Relaxed structures from a DFT study of MoO(NH2)(OH) adsorbed on Mo/N-terminated β-Mo2N(001)

They can include metastable forms and reference structures, such as a clean host or a free molecule. Learned potentials proposed many of the starting structures, and made any amorphous part.

A slab (H3Mo73N37O2), relaxed in rev-vdW-DF2 with the first 72 atoms held:
115
Lattice="12.0037 0 0 -3.0009 9.0027 0 0 0 27.5" pbc="T T F"
Mo 1.511 1.5 6
Mo 7.512 1.5 6
Mo -1.49 4.501 6
Mo 4.511 4.501 6
Mo 1.51 7.502 6
Mo 7.512 7.502 6
N 0.01 0 6.094
N 6.012 0 6.094
N 3.011 3.001 6.094
N 9.013 3.001 6.094
N 0.01 6.002 6.094
N 6.012 6.002 6.094
Mo 4.511 1.5 6.189
Mo 10.513 1.5 6.189
Mo 1.511 4.501 6.189
Mo 7.512 4.501 6.189
Mo -1.49 7.502 6.189
Mo 4.511 7.502 6.189
Mo 3.011 0 7.997
Mo 9.013 0 7.997
Mo 0.01 3.001 7.997
Mo 6.012 3.001 7.997
Mo 3.011 6.002 7.997
Mo 9.013 6.002 7.997
N 1.511 1.5 8.091
N 7.512 1.5 8.091
N -1.49 4.501 8.091
N 4.511 4.501 8.091
N 1.51 7.502 8.091
N 7.512 7.502 8.091
Mo 0.01 0 8.185
Mo 6.012 0 8.185
Mo 3.011 3.001 8.185
Mo 9.013 3.001 8.185
Mo 0.01 6.002 8.185
Mo 6.012 6.002 8.185
Mo 4.511 1.5 9.993
Mo 10.513 1.5 9.993
Mo 1.511 4.501 9.993
Mo 7.512 4.501 9.993
Mo -1.49 7.502 9.993
Mo 4.511 7.502 9.993
N 3.011 0 10.088
N 9.013 0 10.088
N 0.01 3.001 10.088
N 6.012 3.001 10.088
N 3.011 6.002 10.088
N 9.013 6.002 10.088
Mo 1.511 1.5 10.182
Mo 7.512 1.5 10.182
Mo -1.49 4.501 10.182
Mo 4.511 4.501 10.182
Mo 1.51 7.502 10.182
Mo 7.512 7.502 10.182
Mo 0.01 0 11.99
Mo 6.012 0 11.99
Mo 3.011 3.001 11.99
Mo 9.013 3.001 11.99
Mo 0.01 6.002 11.99
Mo 6.012 6.002 11.99
N 4.511 1.5 12.084
N 10.513 1.5 12.084
N 1.511 4.501 12.084
N 7.512 4.501 12.084
N -1.49 7.502 12.084
N 4.511 7.502 12.084
Mo 3.011 0 12.178
Mo 9.013 0 12.178
Mo 0.01 3.001 12.178
Mo 6.012 3.001 12.178
Mo 3.011 6.002 12.178
Mo 9.013 6.002 12.178
N 0.005 0.003 14.029
N 9.003 3.02 14.05
N 0.017 5.995 14.037
Mo 1.507 1.469 14.128
N 3.026 2.988 14.052
Mo -1.476 4.515 14.142
N 6.014 6.006 14.054
Mo 1.494 7.489 14.137
Mo 7.521 7.531 14.148
N 3.015 9 14.054
Mo 7.5 1.513 14.156
Mo 10.508 1.516 14.249
Mo 4.516 4.496 14.164
Mo 7.467 4.467 14.247
Mo -1.473 7.517 14.238
Mo 4.545 1.523 14.25
Mo 1.517 4.478 14.252
Mo 4.511 7.5 14.265
Mo 8.988 0.005 15.974
Mo 0.015 2.996 15.964
Mo 6.009 3.002 15.982
Mo 9.015 2.967 16.042
Mo 3.017 6.003 15.977
Mo 5.988 5.99 16.049
Mo 6.03 0.013 16.053
Mo 3.022 3.023 16.051
Mo 9.038 6.041 16.087
Mo -0.004 6.056 16.123
Mo -0.054 8.934 16.071
Mo -2.927 8.975 16.138
N 1.531 1.545 16.253
N 7.497 1.519 16.346
N -1.473 4.444 16.259
N 1.573 7.507 16.259
N 7.44 7.538 16.263
N 4.518 4.497 16.351
Mo -1.541 7.405 18.004
O 9.132 6.168 18.09
N 0.196 0.052 18.297
O 0.045 6.155 18.257
H 0.603 0.938 18.611
H -0.125 5.334 18.757
H 8.36 8.861 18.855

A slab (H3Mo73N37O2), relaxed in rev-vdW-DF2 with the first 72 atoms held:
115
Lattice="12.0037 0 0 -3.0009 9.0027 0 0 0 27.5" pbc="T T F"
Mo 1.511 1.5 6
Mo 7.512 1.5 6
Mo -1.49 4.501 6
Mo 4.511 4.501 6
Mo 1.51 7.502 6
Mo 7.512 7.502 6
N 0.01 0 6.094
N 6.012 0 6.094
N 3.011 3.001 6.094
N 9.013 3.001 6.094
N 0.01 6.002 6.094
N 6.012 6.002 6.094
Mo 4.511 1.5 6.189
Mo 10.513 1.5 6.189
Mo 1.511 4.501 6.189
Mo 7.512 4.501 6.189
Mo -1.49 7.502 6.189
Mo 4.511 7.502 6.189
Mo 3.011 0 7.997
Mo 9.013 0 7.997
Mo 0.01 3.001 7.997
Mo 6.012 3.001 7.997
Mo 3.011 6.002 7.997
Mo 9.013 6.002 7.997
N 1.511 1.5 8.091
N 7.512 1.5 8.091
N -1.49 4.501 8.091
N 4.511 4.501 8.091
N 1.51 7.502 8.091
N 7.512 7.502 8.091
Mo 0.01 0 8.185
Mo 6.012 0 8.185
Mo 3.011 3.001 8.185
Mo 9.013 3.001 8.185
Mo 0.01 6.002 8.185
Mo 6.012 6.002 8.185
Mo 4.511 1.5 9.993
Mo 10.513 1.5 9.993
Mo 1.511 4.501 9.993
Mo 7.512 4.501 9.993
Mo -1.49 7.502 9.993
Mo 4.511 7.502 9.993
N 3.011 0 10.088
N 9.013 0 10.088
N 0.01 3.001 10.088
N 6.012 3.001 10.088
N 3.011 6.002 10.088
N 9.013 6.002 10.088
Mo 1.511 1.5 10.182
Mo 7.512 1.5 10.182
Mo -1.49 4.501 10.182
Mo 4.511 4.501 10.182
Mo 1.51 7.502 10.182
Mo 7.512 7.502 10.182
Mo 0.01 0 11.99
Mo 6.012 0 11.99
Mo 3.011 3.001 11.99
Mo 9.013 3.001 11.99
Mo 0.01 6.002 11.99
Mo 6.012 6.002 11.99
N 4.511 1.5 12.084
N 10.513 1.5 12.084
N 1.511 4.501 12.084
N 7.512 4.501 12.084
N -1.49 7.502 12.084
N 4.511 7.502 12.084
Mo 3.011 0 12.178
Mo 9.013 0 12.178
Mo 0.01 3.001 12.178
Mo 6.012 3.001 12.178
Mo 3.011 6.002 12.178
Mo 9.013 6.002 12.178
N 6.008 0.003 14.031
N 6.02 5.993 14.02
N -2.986 9 14.049
Mo 7.494 1.478 14.148
N 3.005 3.014 14.056
N 9.026 2.985 14.055
N 0.014 6.002 14.054
Mo 1.528 7.52 14.147
Mo 7.511 7.48 14.082
Mo 1.494 1.507 14.159
Mo 10.555 1.536 14.245
Mo -1.481 4.496 14.163
Mo 4.533 4.519 14.153
Mo 4.517 1.524 14.257
Mo 1.476 4.474 14.251
Mo 7.525 4.48 14.251
Mo -1.491 7.5 14.262
Mo 4.531 7.511 14.258
Mo 0.04 0.022 16.048
Mo 2.991 0.002 15.976
Mo 0.007 3.007 15.982
Mo 3.01 2.955 16.045
Mo 6.006 3.005 15.98
Mo 9.023 3.031 16.049
Mo -0.033 5.994 16.047
Mo 9.011 6.016 15.97
Mo 5.984 5.997 16.126
Mo 3.026 6.061 16.104
Mo 5.948 8.944 16.097
Mo 3.078 8.991 16.133
N 7.561 7.506 16.203
N 7.525 1.565 16.284
N 4.491 4.442 16.292
N 1.443 7.54 16.251
N 1.495 1.519 16.356
N -1.488 4.501 16.354
Mo 4.679 7.483 17.911
N 2.97 6.245 18.218
O 5.966 6.229 18.17
O 3.198 8.964 18.263
H 6.496 0.829 18.59
H 2.129 6.688 18.604
H 3.206 5.41 18.762

A slab (H3Mo73N37O2), relaxed in rev-vdW-DF2 with the first 72 atoms held:
115
Lattice="12.0037 0 0 -3.0009 9.0027 0 0 0 27.5" pbc="T T F"
Mo 1.511 1.5 6
Mo 7.512 1.5 6
Mo -1.49 4.501 6
Mo 4.511 4.501 6
Mo 1.51 7.502 6
Mo 7.512 7.502 6
N 0.01 0 6.094
N 6.012 0 6.094
N 3.011 3.001 6.094
N 9.013 3.001 6.094
N 0.01 6.002 6.094
N 6.012 6.002 6.094
Mo 4.511 1.5 6.189
Mo 10.513 1.5 6.189
Mo 1.511 4.501 6.189
Mo 7.512 4.501 6.189
Mo -1.49 7.502 6.189
Mo 4.511 7.502 6.189
Mo 3.011 0 7.997
Mo 9.013 0 7.997
Mo 0.01 3.001 7.997
Mo 6.012 3.001 7.997
Mo 3.011 6.002 7.997
Mo 9.013 6.002 7.997
N 1.511 1.5 8.091
N 7.512 1.5 8.091
N -1.49 4.501 8.091
N 4.511 4.501 8.091
N 1.51 7.502 8.091
N 7.512 7.502 8.091
Mo 0.01 0 8.185
Mo 6.012 0 8.185
Mo 3.011 3.001 8.185
Mo 9.013 3.001 8.185
Mo 0.01 6.002 8.185
Mo 6.012 6.002 8.185
Mo 4.511 1.5 9.993
Mo 10.513 1.5 9.993
Mo 1.511 4.501 9.993
Mo 7.512 4.501 9.993
Mo -1.49 7.502 9.993
Mo 4.511 7.502 9.993
N 3.011 0 10.088
N 9.013 0 10.088
N 0.01 3.001 10.088
N 6.012 3.001 10.088
N 3.011 6.002 10.088
N 9.013 6.002 10.088
Mo 1.511 1.5 10.182
Mo 7.512 1.5 10.182
Mo -1.49 4.501 10.182
Mo 4.511 4.501 10.182
Mo 1.51 7.502 10.182
Mo 7.512 7.502 10.182
Mo 0.01 0 11.99
Mo 6.012 0 11.99
Mo 3.011 3.001 11.99
Mo 9.013 3.001 11.99
Mo 0.01 6.002 11.99
Mo 6.012 6.002 11.99
N 4.511 1.5 12.084
N 10.513 1.5 12.084
N 1.511 4.501 12.084
N 7.512 4.501 12.084
N -1.49 7.502 12.084
N 4.511 7.502 12.084
Mo 3.011 0 12.178
Mo 9.013 0 12.178
Mo 0.01 3.001 12.178
Mo 6.012 3.001 12.178
Mo 3.011 6.002 12.178
Mo 9.013 6.002 12.178
N 11.997 0.008 14.048
N 3.011 2.991 14.046
N 9.012 3.001 14.048
N 3.022 8.98 14.049
Mo 1.536 1.507 14.125
Mo 7.526 1.491 14.148
Mo -1.491 4.535 14.128
Mo 4.493 4.487 14.144
N 0.006 6.008 14.051
N 6.004 5.992 14.053
Mo 4.518 1.474 14.246
Mo 10.464 1.458 14.246
Mo -1.485 7.523 14.249
Mo 1.495 7.483 14.165
Mo 7.493 7.508 14.155
Mo 1.511 4.494 14.253
Mo 7.514 4.5 14.255
Mo 4.551 7.531 14.26
Mo 9.008 0.003 15.98
Mo 6.014 0.052 16.036
Mo -0.026 3.006 16.046
Mo 6.026 3.006 15.967
Mo 8.978 3.004 16.039
Mo 9.017 6.002 15.977
Mo -2.982 8.963 16.036
Mo 0.001 8.99 15.974
Mo 2.957 3.059 16.143
Mo 0.114 5.977 16.122
Mo 3 5.994 16.076
Mo 6.08 6.024 16.05
N 1.524 1.441 16.249
N 10.457 4.542 16.244
N 7.525 1.499 16.346
N 4.595 4.509 16.253
N 1.521 7.567 16.306
N 7.519 7.53 16.351
Mo 1.455 4.345 17.849
O 0.071 3.185 18.074
N 2.799 5.974 18.247
O 3.143 3.21 18.262
H 4.012 3.579 18.525
H 2.43 6.875 18.559
H 3.664 5.795 18.77

A slab (H3Mo73N37O2), relaxed in rev-vdW-DF2 with the first 72 atoms held:
115
Lattice="12.0037 0 0 -3.0009 9.0027 0 0 0 27.5" pbc="T T F"
Mo 1.511 1.5 6
Mo 7.512 1.5 6
Mo -1.49 4.501 6
Mo 4.511 4.501 6
Mo 1.51 7.502 6
Mo 7.512 7.502 6
N 0.01 0 6.094
N 6.012 0 6.094
N 3.011 3.001 6.094
N 9.013 3.001 6.094
N 0.01 6.002 6.094
N 6.012 6.002 6.094
Mo 4.511 1.5 6.189
Mo 10.513 1.5 6.189
Mo 1.511 4.501 6.189
Mo 7.512 4.501 6.189
Mo -1.49 7.502 6.189
Mo 4.511 7.502 6.189
Mo 3.011 0 7.997
Mo 9.013 0 7.997
Mo 0.01 3.001 7.997
Mo 6.012 3.001 7.997
Mo 3.011 6.002 7.997
Mo 9.013 6.002 7.997
N 1.511 1.5 8.091
N 7.512 1.5 8.091
N -1.49 4.501 8.091
N 4.511 4.501 8.091
N 1.51 7.502 8.091
N 7.512 7.502 8.091
Mo 0.01 0 8.185
Mo 6.012 0 8.185
Mo 3.011 3.001 8.185
Mo 9.013 3.001 8.185
Mo 0.01 6.002 8.185
Mo 6.012 6.002 8.185
Mo 4.511 1.5 9.993
Mo 10.513 1.5 9.993
Mo 1.511 4.501 9.993
Mo 7.512 4.501 9.993
Mo -1.49 7.502 9.993
Mo 4.511 7.502 9.993
N 3.011 0 10.088
N 9.013 0 10.088
N 0.01 3.001 10.088
N 6.012 3.001 10.088
N 3.011 6.002 10.088
N 9.013 6.002 10.088
Mo 1.511 1.5 10.182
Mo 7.512 1.5 10.182
Mo -1.49 4.501 10.182
Mo 4.511 4.501 10.182
Mo 1.51 7.502 10.182
Mo 7.512 7.502 10.182
Mo 0.01 0 11.99
Mo 6.012 0 11.99
Mo 3.011 3.001 11.99
Mo 9.013 3.001 11.99
Mo 0.01 6.002 11.99
Mo 6.012 6.002 11.99
N 4.511 1.5 12.084
N 10.513 1.5 12.084
N 1.511 4.501 12.084
N 7.512 4.501 12.084
N -1.49 7.502 12.084
N 4.511 7.502 12.084
Mo 3.011 0 12.178
Mo 9.013 0 12.178
Mo 0.01 3.001 12.178
Mo 6.012 3.001 12.178
Mo 3.011 6.002 12.178
Mo 9.013 6.002 12.178
N 6.01 6.008 14.028
N -2.971 8.992 14.048
N 6.003 0.017 14.051
N 3.016 3.01 14.059
N 9.023 2.989 14.063
N 0.012 5.998 14.06
Mo 7.516 7.48 14.115
Mo 1.525 1.49 14.156
Mo 7.524 1.508 14.158
Mo -1.495 4.487 14.162
Mo 4.531 4.515 14.171
Mo 7.517 4.533 14.223
Mo -1.449 7.532 14.25
Mo 1.509 7.506 14.158
Mo 4.476 1.477 14.26
Mo 10.51 1.486 14.251
Mo 1.512 4.505 14.267
Mo 4.508 7.517 14.262
Mo 0.008 0.038 16.043
Mo 9.022 0.002 15.977
Mo 0.009 2.983 15.99
Mo 8.934 5.896 16.046
Mo 3.006 6.002 15.984
Mo 0.014 8.998 15.982
Mo 3.007 8.969 16.04
Mo 2.968 2.988 16.055
Mo 6.061 3.036 16.082
Mo 8.964 3.095 16.086
Mo 0.025 6.004 16.058
Mo 6.063 5.971 16.146
N 7.54 7.537 16.232
N 1.521 1.484 16.348
N 7.534 1.454 16.281
N -1.42 4.487 16.317
N 4.453 4.503 16.292
N 1.504 7.51 16.346
N 6.211 3.018 18.212
Mo 7.531 4.644 18.157
O 6.268 5.938 18.178
H 6.619 2.138 18.547
H 5.378 3.232 18.773
H 10.006 4.603 18.86
O 9.099 4.691 19.211

A slab (H3Mo73N37O2), relaxed in rev-vdW-DF2 with the first 72 atoms held:
115
Lattice="12.0037 0 0 -3.0009 9.0027 0 0 0 27.5" pbc="T T F"
Mo 1.511 1.5 6
Mo 7.512 1.5 6
Mo -1.49 4.501 6
Mo 4.511 4.501 6
Mo 1.51 7.502 6
Mo 7.512 7.502 6
N 0.01 0 6.094
N 6.012 0 6.094
N 3.011 3.001 6.094
N 9.013 3.001 6.094
N 0.01 6.002 6.094
N 6.012 6.002 6.094
Mo 4.511 1.5 6.189
Mo 10.513 1.5 6.189
Mo 1.511 4.501 6.189
Mo 7.512 4.501 6.189
Mo -1.49 7.502 6.189
Mo 4.511 7.502 6.189
Mo 3.011 0 7.997
Mo 9.013 0 7.997
Mo 0.01 3.001 7.997
Mo 6.012 3.001 7.997
Mo 3.011 6.002 7.997
Mo 9.013 6.002 7.997
N 1.511 1.5 8.091
N 7.512 1.5 8.091
N -1.49 4.501 8.091
N 4.511 4.501 8.091
N 1.51 7.502 8.091
N 7.512 7.502 8.091
Mo 0.01 0 8.185
Mo 6.012 0 8.185
Mo 3.011 3.001 8.185
Mo 9.013 3.001 8.185
Mo 0.01 6.002 8.185
Mo 6.012 6.002 8.185
Mo 4.511 1.5 9.993
Mo 10.513 1.5 9.993
Mo 1.511 4.501 9.993
Mo 7.512 4.501 9.993
Mo -1.49 7.502 9.993
Mo 4.511 7.502 9.993
N 3.011 0 10.088
N 9.013 0 10.088
N 0.01 3.001 10.088
N 6.012 3.001 10.088
N 3.011 6.002 10.088
N 9.013 6.002 10.088
Mo 1.511 1.5 10.182
Mo 7.512 1.5 10.182
Mo -1.49 4.501 10.182
Mo 4.511 4.501 10.182
Mo 1.51 7.502 10.182
Mo 7.512 7.502 10.182
Mo 0.01 0 11.99
Mo 6.012 0 11.99
Mo 3.011 3.001 11.99
Mo 9.013 3.001 11.99
Mo 0.01 6.002 11.99
Mo 6.012 6.002 11.99
N 4.511 1.5 12.084
N 10.513 1.5 12.084
N 1.511 4.501 12.084
N 7.512 4.501 12.084
N -1.49 7.502 12.084
N 4.511 7.502 12.084
Mo 3.011 0 12.178
Mo 9.013 0 12.178
Mo 0.01 3.001 12.178
Mo 6.012 3.001 12.178
Mo 3.011 6.002 12.178
Mo 9.013 6.002 12.178
N 5.998 0.01 14.043
N 9.013 2.996 14.032
N 6.008 6.007 14.024
Mo 7.529 1.491 14.066
N 3.009 3.007 14.057
Mo 4.51 4.539 14.123
N 0.011 6.003 14.062
N -2.985 8.997 14.059
Mo 4.443 1.448 14.231
Mo 1.513 1.497 14.168
Mo 10.491 4.49 14.164
Mo 1.498 7.52 14.16
Mo 7.504 7.471 14.157
Mo 10.498 1.502 14.264
Mo 1.518 4.512 14.265
Mo 7.545 4.531 14.25
Mo -1.474 7.521 14.258
Mo 4.511 7.512 14.264
Mo -0.001 0.032 16.049
Mo 3.006 0.014 15.986
Mo 8.999 0.005 15.958
Mo 0.028 3.011 15.972
Mo 2.993 6.006 15.976
Mo 8.984 5.971 16.021
Mo 2.982 8.968 16.038
Mo 2.98 2.978 16.053
Mo 6.076 3.057 16.089
Mo 0.024 6.006 16.054
Mo 6.081 5.968 16.147
N 7.513 1.448 16.177
Mo 9.012 3.073 16.154
N 4.426 4.523 16.245
N -1.444 4.515 16.303
N 7.533 7.53 16.286
N 1.499 1.493 16.358
N 1.478 7.516 16.35
Mo 7.092 4.085 18.05
O 8.718 3.234 18.139
N 6.159 5.978 18.291
H 6.698 6.761 18.668
H 5.31 5.865 18.858
H 5.498 2.751 19.493
O 5.955 3.606 19.549
